Relaxed point defects in MgSb2Se4 (C2/m)

Each is one defect in a periodic cell, named by the atoms that it adds and removes. Nearby atoms may have rearranged, and its site needn't be the most stable one. Unless it was free, the lattice is the bulk crystal's, which may come from another functional.

One Se vacancy (Mg10Sb20Se39, charge +2), relaxed in r2SCAN+rVV10:
69
Lattice="-6.6583 9.9255 -0.0055 -6.6583 -9.9255 -0.0055 -6.5451 0 14.1513" pbc="T T T"
Mg -0.019 -0.001 -0.001
Se -4.86 -3.972 0.561
Se -11.511 -1.998 0.565
Se -4.889 -0.003 0.56
Se -11.512 1.99 0.568
Se -4.861 3.967 0.56
Sb -9.423 -3.975 1.815
Sb -2.745 -2.002 1.837
Sb -2.741 2.001 1.84
Sb -9.425 3.973 1.816
Sb -9.418 0.001 1.853
Se -7.656 -5.958 2.469
Se -7.666 -2.007 2.491
Se -14.316 -0.001 2.475
Se -7.668 2.007 2.491
Se -7.66 5.959 2.473
Se -11.02 -5.907 4.549
Se -10.948 -1.939 4.542
Se -11.037 5.923 4.529
Se -10.942 1.953 4.55
Sb -12.624 -3.87 5.288
Sb -12.68 0.008 5.3
Sb -12.628 3.885 5.288
Sb -6.131 -2.138 5.392
Sb -6.127 2.154 5.394
Se -8.038 -3.788 6.28
Se -8.039 3.794 6.292
Se -14.882 -1.956 6.371
Se -8.194 0.002 6.412
Se -14.891 1.964 6.371
Mg -9.969 6.02 7.037
Mg -9.968 -6.009 7.053
Mg -9.927 -1.928 7.097
Mg -9.931 1.937 7.101
Mg -16.458 0.005 7.397
Se -11.589 -3.943 7.728
Se -4.967 -1.929 7.745
Se -4.977 1.939 7.747
Se -11.588 3.966 7.723
Se -11.712 0.004 7.786
Sb -13.778 -2.005 8.812
Sb -13.779 2.006 8.809
Sb -7.119 -3.917 8.886
Sb -7.203 0 8.869
Sb -7.122 3.92 8.896
Se -8.837 -5.865 9.509
Se -8.845 5.869 9.504
Se -8.864 -1.998 9.623
Se -8.864 2 9.625
Se -15.379 0.007 9.767
Se -12.253 -5.965 11.646
Se -12.267 -1.99 11.637
Se -12.269 1.986 11.639
Se -12.258 5.96 11.644
Se -5.574 -0.002 11.669
Sb -10.494 -3.961 12.273
Sb -17.135 -1.977 12.281
Sb -10.516 -0.002 12.277
Sb -17.131 1.972 12.286
Sb -10.496 3.958 12.271
Se -15.045 -3.968 13.531
Se -8.399 -1.98 13.549
Se -15.047 3.971 13.532
Se -15.061 0 13.562
Se -8.4 1.982 13.551
Mg -13.234 -5.953 14.133
Mg -13.228 -1.991 14.142
Mg -13.228 1.989 14.143
Mg -13.234 5.95 14.136

One Se vacancy (Mg10Sb20Se39, charge -2), relaxed in r2SCAN+rVV10:
69
Lattice="-6.6583 9.9255 -0.0055 -6.6583 -9.9255 -0.0055 -6.5451 0 14.1513" pbc="T T T"
Mg -13.318 0.003 0.038
Mg -6.55 -2.082 0.101
Mg -6.551 2.085 0.111
Se -4.766 -4.033 0.565
Se -11.447 -1.921 0.578
Se -4.865 -0.004 0.592
Se -11.451 1.92 0.567
Se -4.763 4.032 0.571
Sb -9.143 0.004 1.63
Sb -9.323 -3.916 1.826
Sb -2.704 -2.009 1.848
Sb -2.701 2.022 1.848
Sb -9.328 3.925 1.821
Se -7.584 -5.959 2.438
Se -7.593 5.963 2.443
Se -7.517 -2.039 2.518
Se -14.312 0.003 2.521
Se -7.523 2.048 2.52
Se -10.967 -1.996 4.549
Se -4.371 0.001 4.542
Se -10.963 1.996 4.542
Se -10.979 -5.94 4.554
Se -10.981 5.942 4.557
Sb -12.663 -3.956 5.32
Sb -6.05 -2.003 5.336
Sb -12.635 0.004 5.307
Sb -6.045 2.009 5.334
Sb -12.66 3.958 5.317
Se -8.223 -0.003 6.331
Se -8.219 -3.969 6.392
Se -14.872 -1.985 6.377
Se -14.874 1.979 6.378
Se -8.226 3.965 6.39
Mg -3.321 -0.001 7.043
Mg -9.947 -5.952 7.073
Mg -9.936 -1.993 7.078
Mg -9.938 1.991 7.073
Mg -9.948 5.952 7.076
Se -11.701 -3.967 7.787
Se -5.023 -1.982 7.782
Se -11.672 0.003 7.769
Se -5.022 1.987 7.781
Se -11.703 3.969 7.786
Sb -13.897 -1.999 8.828
Sb -7.22 -0.004 8.802
Sb -13.897 1.991 8.828
Sb -7.212 -3.994 8.875
Sb -7.215 3.988 8.875
Se -8.93 -5.963 9.594
Se -8.907 -1.974 9.606
Se -15.607 -0.003 9.551
Se -8.911 1.97 9.601
Se -8.932 5.963 9.597
Se -12.311 -5.875 11.596
Se -5.765 -0.007 11.589
Se -12.311 5.878 11.6
Se -12.295 -1.915 11.711
Se -12.307 1.913 11.727
Sb -10.606 -4.055 12.196
Sb -10.615 4.054 12.198
Sb -10.486 0.001 12.296
Sb -16.993 1.468 12.35
Sb -16.983 -1.466 12.364
Se -14.958 -3.91 13.553
Se -8.331 -1.958 13.575
Se -8.335 1.962 13.574
Se -14.951 3.919 13.552
Mg -13.188 -5.963 14.064
Mg -13.183 5.967 14.07

One Se vacancy (Mg10Sb20Se39, charge -1, atomic moments summing to 0.5 μB), relaxed in r2SCAN+rVV10:
69
Lattice="-6.6583 9.9255 -0.0055 -6.6583 -9.9255 -0.0055 -6.5451 0 14.1513" pbc="T T T"
Mg -6.469 -2.157 0.076
Mg -0.036 0.003 0.06
Mg -6.468 2.157 0.09
Se -4.745 -4.069 0.564
Se -11.494 -1.939 0.626
Se -4.893 -0.005 0.56
Se -11.498 1.938 0.619
Se -4.743 4.07 0.568
Sb -9.352 0.007 1.601
Sb -9.323 -3.906 1.841
Sb -9.326 3.918 1.839
Sb -2.703 -2.015 1.855
Sb -2.7 2.031 1.856
Se -7.581 -5.946 2.427
Se -7.588 -1.937 2.438
Se -7.589 1.946 2.445
Se -7.591 5.953 2.434
Se -14.321 0.005 2.526
Se -10.974 -5.944 4.543
Se -4.357 0 4.541
Se -10.977 5.945 4.546
Se -10.963 -1.994 4.559
Se -10.964 1.994 4.556
Sb -12.664 -3.961 5.325
Sb -6.035 -2.001 5.318
Sb -12.638 0.002 5.326
Sb -6.031 2.006 5.32
Sb -12.665 3.962 5.324
Se -8.216 -3.975 6.396
Se -14.869 -1.987 6.378
Se -8.215 -0.003 6.361
Se -14.869 1.979 6.379
Se -8.219 3.969 6.392
Mg -3.313 -0.001 7.049
Mg -9.947 -5.953 7.071
Mg -9.939 -1.994 7.087
Mg -9.941 1.992 7.084
Mg -9.948 5.95 7.071
Se -11.7 -3.966 7.784
Se -5.034 -1.984 7.756
Se -11.673 0.001 7.779
Se -5.031 1.987 7.759
Se -11.701 3.967 7.783
Sb -13.9 -1.991 8.828
Sb -7.227 -0.002 8.807
Sb -13.898 1.98 8.827
Sb -7.21 -3.995 8.866
Sb -7.211 3.987 8.863
Se -8.926 -5.966 9.596
Se -8.904 -1.98 9.61
Se -15.612 -0.004 9.564
Se -8.907 1.975 9.607
Se -8.928 5.961 9.595
Se -12.248 -5.935 11.609
Se -12.247 5.942 11.616
Se -12.254 -1.946 11.688
Se -5.703 -0.002 11.658
Se -12.269 1.94 11.705
Sb -10.563 -4.061 12.191
Sb -10.573 4.061 12.193
Sb -10.463 0.002 12.281
Sb -16.996 -1.548 12.42
Sb -17.005 1.555 12.408
Se -14.976 -3.879 13.549
Se -8.35 -1.967 13.571
Se -8.353 1.975 13.569
Se -14.968 3.885 13.552
Mg -13.209 -5.95 14.051
Mg -13.206 5.956 14.059

One Mg vacancy (Mg9Sb20Se40, charge -2), relaxed in r2SCAN+rVV10:
69
Lattice="-6.6583 9.9255 -0.0055 -6.6583 -9.9255 -0.0055 -6.5451 0 14.1513" pbc="T T T"
Mg -6.655 1.968 -0.004
Mg -6.655 5.976 -0.004
Se -4.879 -4.006 0.607
Se -11.406 -2.039 0.614
Se -4.863 -0.006 0.609
Se -11.398 2.038 0.613
Se -4.87 3.995 0.609
Sb -9.504 -3.909 1.744
Sb -9.508 3.905 1.741
Sb -9.417 -0.002 1.786
Sb -2.608 -1.95 1.889
Sb -2.611 1.946 1.885
Se -14.168 -0.002 2.349
Se -7.666 -1.999 2.449
Se -7.596 -5.99 2.472
Se -7.672 1.997 2.457
Se -7.591 5.99 2.478
Se -10.974 -5.955 4.539
Se -10.974 -1.986 4.527
Se -10.977 1.989 4.527
Se -10.97 5.958 4.539
Se -4.32 0.002 4.556
Sb -12.699 0.001 5.246
Sb -12.674 -3.969 5.279
Sb -6.015 -1.985 5.313
Sb -6.018 1.991 5.315
Sb -12.673 3.977 5.281
Se -8.195 -3.964 6.387
Se -14.852 -1.989 6.372
Se -8.177 -0.003 6.417
Se -14.851 1.984 6.373
Se -8.194 3.962 6.386
Mg -9.931 -5.943 7.067
Mg -9.932 -1.979 7.068
Mg -3.272 0 7.074
Mg -9.929 1.979 7.067
Mg -9.93 5.944 7.068
Se -11.667 -3.961 7.749
Se -11.683 0.003 7.721
Se -11.666 3.965 7.748
Se -5.009 -1.984 7.764
Se -5.008 1.99 7.765
Sb -13.841 -1.99 8.822
Sb -13.844 1.985 8.824
Sb -7.188 -3.977 8.854
Sb -7.161 -0.001 8.891
Sb -7.188 3.97 8.856
Se -8.89 -5.958 9.595
Se -8.883 -1.988 9.608
Se -15.539 -0.001 9.579
Se -8.887 1.986 9.608
Se -8.888 5.956 9.596
Se -12.268 -5.994 11.659
Se -12.187 -2 11.678
Se -12.194 1.995 11.684
Se -12.262 5.985 11.664
Se -5.692 0.001 11.786
Sb -17.25 1.945 12.247
Sb -17.25 -1.947 12.25
Sb -10.353 -3.907 12.394
Sb -10.443 0 12.352
Sb -10.356 3.903 12.391
Se -14.992 -3.997 13.525
Se -8.462 -2.04 13.522
Se -14.997 0.001 13.528
Se -8.452 2.034 13.522
Se -14.98 4.001 13.529
Mg -13.206 -5.979 14.139
Mg -13.203 -1.973 14.138

One Sb vacancy (Mg10Sb19Se40, charge -3), relaxed in r2SCAN+rVV10:
69
Lattice="-6.6583 9.9255 -0.0055 -6.6583 -9.9255 -0.0055 -6.5451 0 14.1513" pbc="T T T"
Mg -6.587 -6 0.008
Mg -6.723 -1.95 0.046
Mg -6.719 1.956 0.033
Mg -6.589 6.004 -0.001
Mg -13.239 0 0.059
Se -4.856 -3.924 0.567
Se -4.871 0.002 0.563
Se -4.861 3.93 0.564
Se -11.494 -1.999 0.657
Se -11.497 2.001 0.654
Sb -2.734 -2.023 1.826
Sb -2.734 2.026 1.828
Sb -9.247 -3.811 1.961
Sb -9.244 3.812 1.961
Se -7.608 -5.995 2.495
Se -7.585 -1.938 2.535
Se -14.326 0.003 2.505
Se -7.573 1.948 2.526
Se -7.605 5.998 2.484
Se -10.984 -5.95 4.528
Se -4.415 0 4.455
Se -10.985 5.951 4.531
Se -10.943 -1.979 4.555
Se -10.942 1.981 4.552
Sb -6.107 -2.023 5.181
Sb -6.105 2.026 5.178
Sb -12.656 -3.938 5.294
Sb -12.643 0.005 5.297
Sb -12.657 3.939 5.297
Se -14.866 -1.985 6.325
Se -14.868 1.98 6.322
Se -8.209 -3.985 6.378
Se -8.191 -0.003 6.398
Se -8.211 3.976 6.376
Mg -3.355 -0.003 6.968
Mg -9.963 -5.966 7.054
Mg -9.92 -1.989 7.087
Mg -9.922 1.987 7.086
Mg -9.962 5.965 7.054
Se -5.044 -1.991 7.716
Se -5.043 1.993 7.715
Se -11.68 -3.96 7.764
Se -11.667 0.001 7.76
Se -11.679 3.963 7.767
Sb -7.168 -3.978 8.838
Sb -13.918 -1.968 8.801
Sb -7.131 -0.005 8.814
Sb -13.919 1.961 8.797
Sb -7.168 3.972 8.832
Se -15.66 -0.002 9.463
Se -8.911 -5.966 9.568
Se -8.857 -1.987 9.597
Se -8.855 1.982 9.592
Se -8.91 5.963 9.568
Se -12.251 -5.939 11.657
Se -12.264 -1.983 11.67
Se -5.469 0 11.739
Se -12.254 1.985 11.659
Se -12.26 5.934 11.651
Sb -10.546 -4.009 12.271
Sb -10.504 -0.002 12.284
Sb -10.547 4.01 12.269
Sb -16.949 -1.878 12.462
Sb -16.954 1.888 12.459
Se -15.063 0 13.322
Se -14.999 -3.964 13.625
Se -8.348 -1.956 13.555
Se -8.35 1.967 13.558
Se -15.01 3.974 13.621

One Sb vacancy (Mg10Sb19Se40, charge -2, atomic moments summing to 0.7 μB), relaxed in r2SCAN+rVV10:
69
Lattice="-6.6583 9.9255 -0.0055 -6.6583 -9.9255 -0.0055 -6.5451 0 14.1513" pbc="T T T"
Mg -6.583 -5.998 0
Mg -13.24 0.002 0.049
Mg -6.667 -1.981 0.06
Mg -6.667 1.982 0.053
Se -4.835 -3.94 0.58
Se -11.483 -2 0.649
Se -4.838 0 0.58
Se -11.485 1.999 0.65
Se -4.839 3.942 0.576
Sb -2.715 -2.017 1.828
Sb -2.717 2.023 1.831
Sb -9.253 -3.811 1.947
Sb -9.244 3.82 1.953
Se -7.597 -5.977 2.481
Se -7.618 -1.896 2.512
Se -14.306 0.003 2.495
Se -7.599 1.919 2.514
Se -7.589 5.987 2.47
Se -10.999 -5.955 4.519
Se -10.956 -1.984 4.543
Se -4.419 0 4.453
Se -10.953 1.985 4.542
Se -10.998 5.957 4.519
Sb -6.11 -2.017 5.171
Sb -6.109 2.021 5.171
Sb -12.666 -3.936 5.291
Sb -12.65 0.004 5.295
Sb -12.664 3.937 5.294
Se -14.88 -1.978 6.337
Se -14.882 1.973 6.333
Se -8.217 -3.978 6.373
Se -8.205 -0.003 6.383
Se -8.217 3.971 6.376
Mg -9.975 -5.968 7.046
Mg -3.361 -0.001 6.986
Mg -9.974 5.967 7.048
Mg -9.94 -1.99 7.078
Mg -9.941 1.988 7.078
Se -5.066 -1.989 7.697
Se -5.065 1.991 7.699
Se -11.691 -3.965 7.758
Se -11.679 0.001 7.756
Se -11.69 3.969 7.762
Sb -7.19 -3.974 8.822
Sb -13.914 -1.978 8.799
Sb -7.16 -0.005 8.8
Sb -13.916 1.97 8.795
Sb -7.189 3.969 8.822
Se -15.638 -0.003 9.508
Se -8.922 -5.965 9.563
Se -8.878 -1.986 9.587
Se -8.876 1.982 9.585
Se -8.921 5.959 9.567
Se -12.201 5.963 11.649
Se -12.195 -5.965 11.654
Se -12.258 -1.979 11.688
Se -5.467 0.001 11.726
Se -12.25 1.975 11.679
Sb -10.51 -3.994 12.291
Sb -10.479 -0.003 12.298
Sb -10.512 3.992 12.286
Sb -16.983 -1.92 12.441
Sb -16.986 1.921 12.444
Se -8.338 -1.963 13.547
Se -15.091 -0.001 13.543
Se -14.996 -3.968 13.606
Se -8.34 1.971 13.552
Se -15.003 3.974 13.605
Mg -13.128 6.001 14.142

One interstitial Se atom (Mg10Sb20Se41, charge -2), loosely relaxed in r2SCAN+rVV10:
71
Lattice="-6.6583 9.9255 -0.0055 -6.6583 -9.9255 -0.0055 -6.5451 0 14.1513" pbc="T T T"
Se -11.607 -1.979 0.292
Se -11.704 1.95 0.425
Se -5.043 4.02 0.426
Se -5.01 -3.976 0.641
Se -5.011 0.015 0.626
Sb -9.596 -3.88 1.727
Sb -9.588 -0.08 1.721
Sb -2.922 2.182 1.821
Sb -9.594 3.78 1.823
Se -7.833 -5.77 2.421
Se -7.808 -1.98 2.415
Se -7.833 1.812 2.426
Sb -8.695 7.937 2.431
Se -7.669 -9.292 2.497
Se -7.677 5.33 2.492
Se -12.822 -1.985 3.031
Se -10.877 -5.946 4.588
Se -4.272 0.008 4.561
Se -10.881 1.967 4.593
Se -10.926 5.941 4.558
Se -10.518 -1.991 5.016
Sb -12.471 -3.847 5.296
Sb -5.958 -1.987 5.319
Sb -12.468 -0.124 5.295
Sb -5.959 2.007 5.332
Sb -12.622 3.952 5.327
Se -8.113 -3.99 6.421
Se -14.773 -1.995 6.382
Se -8.108 0.006 6.433
Se -14.772 1.972 6.363
Se -8.118 3.967 6.373
Mg -16.502 -0.003 7.04
Mg -9.846 5.948 7.048
Mg -9.837 -5.951 7.102
Mg -9.836 1.967 7.108
Mg -9.823 -1.987 7.479
Se -4.937 -1.987 7.739
Se -11.598 3.957 7.75
Se -4.939 1.99 7.756
Se -11.61 -4.005 7.91
Se -11.613 0.023 7.916
Sb -13.767 -1.993 8.823
Sb -13.781 1.944 8.803
Sb -7.124 3.993 8.812
Sb -7.093 -4.018 8.872
Sb -7.087 0.028 8.88
Se -8.818 -5.953 9.627
Se -15.491 0.003 9.575
Se -8.814 1.965 9.636
Se -8.836 5.938 9.584
Se -8.689 -1.995 9.817
Se -12.287 -5.865 11.636
Se -5.734 0.037 11.608
Se -12.292 1.911 11.633
Se -12.391 5.933 11.6
Se -12.33 -1.982 11.686
Sb -17.277 -1.977 12.005
Sb -17.206 2.019 12.204
Sb -10.553 3.953 12.204
Sb -10.574 -3.945 12.401
Sb -10.576 -0.011 12.388
Se -15.199 -3.932 13.44
Se -15.191 -0.018 13.435
Se -8.57 2.086 13.493
Se -15.24 3.877 13.492
Se -8.418 -1.977 13.924
Mg -13.333 -5.871 14.113
Mg -13.305 -1.98 14.142
Mg -6.717 0.05 14.13
Mg -13.332 1.917 14.116
Mg -13.375 5.918 14.122

One interstitial Se atom (Mg10Sb20Se41, charge -1, atomic moments summing to 0.7 μB), loosely relaxed in r2SCAN+rVV10:
71
Lattice="-6.6583 9.9255 -0.0055 -6.6583 -9.9255 -0.0055 -6.5451 0 14.1513" pbc="T T T"
Mg -6.705 -1.985 -0.003
Se -11.611 -1.984 0.371
Se -11.649 1.957 0.448
Se -4.987 3.999 0.457
Se -4.946 -3.987 0.634
Se -4.952 0.022 0.621
Sb -9.526 -3.88 1.755
Sb -9.528 -0.076 1.755
Sb -2.93 2.214 1.76
Sb -9.569 3.751 1.771
Sb -8.972 7.921 2.25
Se -7.79 -5.798 2.422
Se -7.746 -1.978 2.431
Se -7.779 1.83 2.43
Se -7.698 -9.36 2.461
Se -7.705 5.412 2.458
Se -13.183 -1.918 3.045
Se -10.892 -5.953 4.589
Se -4.267 0.006 4.578
Se -10.885 1.976 4.604
Se -10.923 5.944 4.576
Se -10.62 -1.983 4.887
Sb -5.957 -1.984 5.333
Sb -5.961 1.998 5.341
Sb -12.62 3.957 5.335
Sb -12.502 -3.891 5.362
Sb -12.495 -0.064 5.388
Se -8.122 -3.99 6.42
Se -14.772 -1.994 6.429
Se -8.118 0.004 6.431
Se -14.781 1.962 6.372
Se -8.121 3.983 6.383
Mg -9.845 -5.958 7.097
Mg -16.523 -0.004 7.065
Mg -9.839 1.979 7.109
Mg -9.866 5.951 7.073
Mg -9.813 -1.987 7.355
Se -4.957 -1.987 7.766
Se -4.953 1.994 7.769
Se -11.614 3.956 7.764
Se -11.612 -3.992 7.867
Se -11.599 0.017 7.895
Sb -13.811 1.965 8.823
Sb -7.146 3.978 8.832
Sb -7.106 -4.006 8.868
Sb -13.817 -1.992 8.873
Sb -7.101 0.018 8.877
Se -8.836 -5.955 9.626
Se -15.519 0.005 9.603
Se -8.827 1.975 9.637
Se -8.859 5.936 9.611
Se -8.736 -1.994 9.756
Se -12.262 -5.884 11.64
Se -5.702 0.02 11.632
Se -12.267 1.919 11.634
Se -12.359 5.932 11.621
Se -12.274 -1.986 11.695
Sb -17.238 -1.988 12.098
Sb -17.194 2 12.2
Sb -10.54 3.954 12.202
Sb -10.529 -3.952 12.38
Sb -10.532 -0.014 12.371
Se -15.155 -3.923 13.464
Se -15.156 -0.039 13.462
Se -8.521 2.095 13.472
Se -15.177 3.865 13.474
Se -8.404 -1.98 13.79
Mg -13.291 -5.873 14.114
Mg -6.698 0.049 14.131
Mg -13.297 1.906 14.111
Mg -13.358 5.917 14.117

One interstitial Mg atom (Mg11Sb20Se40, charge +2), relaxed in r2SCAN+rVV10:
71
Lattice="-6.6583 9.9255 -0.0055 -6.6583 -9.9255 -0.0055 -6.5451 0 14.1513" pbc="T T T"
Se -4.859 -3.972 0.503
Se -4.838 -0.014 0.534
Se -11.494 1.998 0.529
Se -11.52 -2.004 0.567
Se -4.863 3.983 0.574
Sb -2.841 -1.918 1.716
Sb -9.502 3.904 1.705
Sb -9.37 -3.973 1.828
Sb -9.373 -0.019 1.812
Sb -2.715 2.005 1.82
Se -7.6 -5.959 2.439
Se -7.602 -1.981 2.435
Se -14.335 -0.01 2.436
Se -7.68 1.999 2.443
Se -7.696 5.959 2.398
Se -11.058 5.955 4.541
Se -10.777 -5.984 4.572
Se -10.772 -1.959 4.579
Se -4.35 0.025 4.569
Se -11.01 1.956 4.565
Mg -8.492 5.949 4.792
Sb -12.258 -3.97 5.298
Sb -12.64 -0.022 5.325
Sb -5.984 2.009 5.334
Sb -6.079 -1.92 5.372
Sb -12.742 3.905 5.374
Se -8.16 -3.977 6.426
Se -8.124 0.042 6.407
Se -14.78 1.938 6.396
Se -8.307 3.955 6.415
Se -8.315 7.935 6.426
Mg -3.322 0.004 7.101
Mg -9.983 1.974 7.097
Mg -9.843 -5.993 7.15
Mg -9.843 -1.952 7.153
Mg -10.111 5.958 7.381
Se -11.576 -3.969 7.787
Se -5.084 -1.937 7.825
Se -11.66 -0.034 7.772
Se -4.996 2.016 7.777
Se -11.736 3.923 7.823
Sb -7.193 -3.974 8.887
Sb -13.832 -2.016 8.876
Sb -7.17 0.037 8.895
Sb -13.83 1.934 8.889
Sb -7.177 3.987 8.878
Se -8.854 -5.999 9.648
Se -15.541 -0.06 9.602
Se -8.886 2.036 9.606
Se -8.852 -1.95 9.651
Se -8.841 5.948 9.734
Se -12.258 -5.97 11.603
Se -12.258 -1.971 11.603
Se -12.2 5.956 11.612
Se -5.578 -0.012 11.663
Se -12.239 1.996 11.656
Sb -10.496 -3.97 12.209
Sb -10.484 0.021 12.231
Sb -17.14 1.965 12.225
Sb -17.118 -1.987 12.287
Sb -10.463 3.975 12.293
Se -15.044 -3.969 13.525
Se -8.38 -1.995 13.479
Se -15.035 0.009 13.512
Se -8.373 1.978 13.521
Se -15.036 3.982 13.472
Mg -13.194 5.953 14.048
Mg -13.227 -5.959 14.09
Mg -13.227 -1.98 14.088
Mg -6.565 -0.026 14.134
Mg -13.224 2.007 14.13

One interstitial Sb atom (Mg10Sb21Se40, charge +5), relaxed in r2SCAN+rVV10:
71
Lattice="-6.6583 9.9255 -0.0055 -6.6583 -9.9255 -0.0055 -6.5451 0 14.1513" pbc="T T T"
Mg -6.687 2.212 0.07
Mg -6.671 9.835 0.112
Se -4.932 -3.927 0.32
Se -11.405 -1.974 0.529
Se -4.739 4.077 0.513
Se -4.823 0.052 0.65
Se -11.473 2.056 0.665
Sb -9.018 5.937 0.867
Sb -9.349 -3.908 1.817
Sb -9.337 -0.127 1.869
Sb -2.694 2.246 1.872
Se -7.551 -5.842 2.466
Se -7.543 -1.985 2.457
Sb -3.277 -1.287 2.509
Se -7.763 -9.791 2.577
Se -7.727 1.967 2.551
Sb -9.918 3.372 2.627
Se -7.705 5.939 3.063
Se -10.971 -6.034 4.492
Se -10.971 -2.017 4.494
Se -4.329 -0.063 4.531
Se -10.981 1.951 4.513
Se -11.061 5.89 4.52
Sb -12.512 -4.026 5.137
Sb -6.124 -2.097 5.384
Sb -12.869 -0.212 5.39
Sb -6.21 2.079 5.377
Sb -12.785 3.974 5.386
Se -14.77 -2.013 6.304
Se -8.122 3.894 6.296
Se -8.158 -4.032 6.367
Se -8.174 -0.038 6.393
Se -14.838 1.888 6.4
Mg -9.964 -6.063 7.033
Mg -9.965 -1.999 7.031
Mg -10.038 5.888 7.035
Mg -9.917 1.969 7.102
Mg -9.91 9.829 7.127
Se -11.689 -4.028 7.617
Se -11.694 -0.012 7.713
Se -5.047 1.873 7.712
Se -5.005 -2.038 7.753
Se -11.678 3.902 7.761
Sb -13.803 -2.029 8.8
Sb -7.209 -0.048 8.849
Sb -7.144 3.906 8.789
Sb -7.268 -4.031 8.869
Sb -13.871 1.926 8.854
Se -8.835 5.896 9.443
Se -8.973 -6.012 9.536
Se -8.975 -2.052 9.532
Se -15.526 -0.094 9.607
Se -8.868 1.96 9.592
Se -11.834 6.023 11.326
Se -12.321 -5.994 11.583
Se -12.298 -1.822 11.581
Se -12.133 2.003 11.744
Se -5.505 0.083 11.764
Sb -10.673 -3.908 11.879
Sb -16.937 -1.858 12.241
Sb -10.268 3.984 12.231
Sb -10.411 0.065 12.293
Sb -17.112 2.044 12.298
Se -14.829 4.189 13.309
Se -8.235 -2.097 13.427
Se -14.921 -3.916 13.528
Se -14.967 0.156 13.585
Se -8.308 1.943 13.595
Mg -12.804 6.028 13.651
Mg -13.233 -6.003 14.097
Mg -13.238 -1.827 14.081

One interstitial Sb atom (Mg10Sb21Se40, charge +3), relaxed in r2SCAN+rVV10:
71
Lattice="-6.6583 9.9255 -0.0055 -6.6583 -9.9255 -0.0055 -6.5451 0 14.1513" pbc="T T T"
Se -4.846 -3.915 0.393
Se -4.858 -0.089 0.398
Se -11.501 -1.996 0.576
Se -11.524 1.98 0.574
Se -4.857 3.949 0.581
Sb -3.101 -2.018 1.135
Sb -9.403 -3.967 1.857
Sb -9.398 -0.019 1.858
Sb -2.717 1.989 1.898
Sb -9.371 3.947 1.883
Se -7.607 -1.994 2.419
Se -7.642 -5.972 2.471
Se -14.275 0.034 2.473
Se -7.63 1.986 2.465
Se -7.648 5.935 2.46
Sb -9.114 7.981 4.017
Se -10.923 -5.929 4.614
Se -10.849 -1.972 4.579
Se -4.312 0.023 4.576
Se -10.911 1.98 4.619
Se -10.969 5.967 4.569
Sb -12.532 -3.937 5.348
Sb -12.526 -0.001 5.348
Sb -6.075 -1.978 5.389
Sb -6.055 2.139 5.444
Sb -12.702 3.852 5.44
Se -8.115 -3.963 6.404
Se -8.121 0.01 6.409
Se -14.774 2.022 6.386
Se -8.113 3.954 6.392
Se -14.778 -1.98 6.464
Mg -9.871 -5.931 7.138
Mg -9.859 -1.973 7.115
Mg -9.868 1.979 7.143
Mg -16.579 0.01 7.154
Mg -9.919 5.975 7.154
Se -11.605 -7.906 7.812
Se -11.607 -3.946 7.822
Se -4.973 -1.972 7.785
Se -11.611 0.006 7.83
Se -11.597 3.964 7.811
Sb -7.143 -3.977 8.871
Sb -7.14 0.015 8.87
Sb -13.781 1.98 8.864
Sb -7.125 3.989 8.874
Sb -13.684 -1.982 9.077
Se -8.829 -1.98 9.61
Se -8.833 -5.951 9.653
Se -15.448 0.004 9.66
Se -8.825 1.998 9.653
Se -8.794 5.972 9.667
Se -12.285 -1.999 11.532
Se -5.542 -0.017 11.646
Se -12.202 5.949 11.646
Se -12.277 -6.02 11.66
Se -12.27 2.027 11.654
Sb -10.482 -4.098 12.054
Sb -10.486 0.094 12.067
Sb -17.135 -1.998 12.276
Sb -17.118 1.932 12.295
Sb -10.458 3.994 12.301
Se -8.278 -1.997 13.172
Se -15.054 0.043 13.547
Se -15.08 4.043 13.54
Se -15.046 -4.028 13.551
Se -8.435 1.888 13.552
Mg -13.337 -1.993 14.027
Mg -13.32 -6.091 14.107
Mg -13.305 2.088 14.103
Mg -13.173 5.954 14.129
Mg -13.179 9.901 14.126

One interstitial Sb atom (Mg10Sb21Se40, charge +2, atomic moments summing to 0.6 μB), relaxed in r2SCAN+rVV10:
71
Lattice="-6.6583 9.9255 -0.0055 -6.6583 -9.9255 -0.0055 -6.5451 0 14.1513" pbc="T T T"
Se -4.782 -3.965 0.49
Se -4.787 -0.054 0.49
Se -11.47 -1.998 0.559
Se -11.469 1.975 0.572
Se -4.798 3.945 0.575
Sb -2.906 -2.042 1.118
Sb -9.36 -3.983 1.852
Sb -9.356 -0.014 1.852
Sb -2.71 1.978 1.861
Sb -9.357 3.942 1.852
Se -14.276 -0.016 2.412
Se -7.644 5.979 2.391
Se -7.612 -5.978 2.478
Se -7.587 -1.997 2.463
Se -7.594 1.981 2.476
Sb -9.213 8.011 3.959
Se -10.984 -5.917 4.604
Se -10.925 -1.967 4.555
Se -4.324 0.046 4.641
Se -10.967 1.98 4.609
Se -10.98 5.957 4.633
Sb -12.615 -3.923 5.334
Sb -12.608 -0.001 5.34
Sb -6.093 -1.977 5.417
Sb -12.751 3.855 5.441
Sb -6.118 2.158 5.453
Se -8.154 -3.959 6.394
Se -8.16 0.018 6.399
Se -14.819 2.036 6.399
Se -8.16 3.948 6.404
Se -14.789 -1.971 6.55
Mg -9.937 -5.92 7.127
Mg -9.923 -1.969 7.067
Mg -9.934 1.976 7.134
Mg -16.607 0.018 7.173
Mg -9.953 5.983 7.174
Se -11.669 -3.934 7.792
Se -5.017 -1.964 7.822
Se -11.669 0.002 7.804
Se -5.013 2.027 7.832
Se -11.66 3.967 7.824
Sb -7.199 -3.953 8.869
Sb -7.199 0.003 8.867
Sb -13.816 1.992 8.876
Sb -7.161 3.985 8.89
Sb -13.796 -1.982 9.047
Se -8.925 -1.973 9.549
Se -8.873 -5.942 9.631
Se -8.869 2.001 9.636
Se -15.518 0.035 9.655
Se -8.867 5.945 9.661
Se -12.185 -2.007 11.638
Se -5.469 0.004 11.613
Se -12.139 5.922 11.615
Se -12.233 -6.003 11.66
Se -12.222 1.994 11.656
Sb -10.447 -4.037 12.141
Sb -10.436 0.015 12.153
Sb -17.081 -2.004 12.271
Sb -17.072 1.968 12.284
Sb -10.421 3.947 12.279
Se -8.131 -2.004 12.998
Se -14.984 -4.008 13.56
Se -14.992 0.016 13.555
Se -8.354 1.911 13.557
Se -14.997 4.007 13.551
Mg -13.253 -6.063 14.117
Mg -13.236 -1.998 14.105
Mg -13.232 2.046 14.116
Mg -13.135 5.954 14.066
Mg -13.147 9.887 14.057
